Relaxed structures: GaAs/MgSe on In0.32Ga0.68As(110)

Each layer is strained to the substrate's lattice, and an alloy is one quasirandom cell.

A superlattice of the two layers (As8Ga8Mg8Se8), relaxed in r2SCAN:
32
Lattice="4.0941 0 0 0 5.79 0 0 0 32.9936" pbc="T T T"
As 2.047 4.444 0.955
Ga 0 0.011 1.082
As 0 1.608 2.945
Ga 2.047 3.03 2.951
Ga 0 0.125 4.923
As 2.047 4.489 4.936
As 0 1.598 6.901
Ga 2.047 3.022 6.916
Ga 0 0.127 8.878
As 2.047 4.493 8.893
As 0 1.595 10.856
Ga 2.047 3.021 10.872
Ga 0 0.137 12.841
As 2.047 4.504 12.849
Ga 2.047 2.908 14.713
As 0 1.55 14.838
Se 2.047 4.206 16.868
Mg 0 5.748 16.879
Mg 2.047 2.787 19.022
Se 0 1.288 19.061
Se 2.047 4.185 21.165
Mg 0 5.687 21.196
Se 0 1.295 23.33
Mg 2.047 2.798 23.311
Se 2.047 4.19 25.452
Mg 0 5.693 25.472
Se 0 1.289 27.619
Mg 2.047 2.792 27.588
Se 2.047 4.182 29.723
Mg 0 5.681 29.762
Se 0 1.309 31.918
Mg 2.047 2.852 31.907
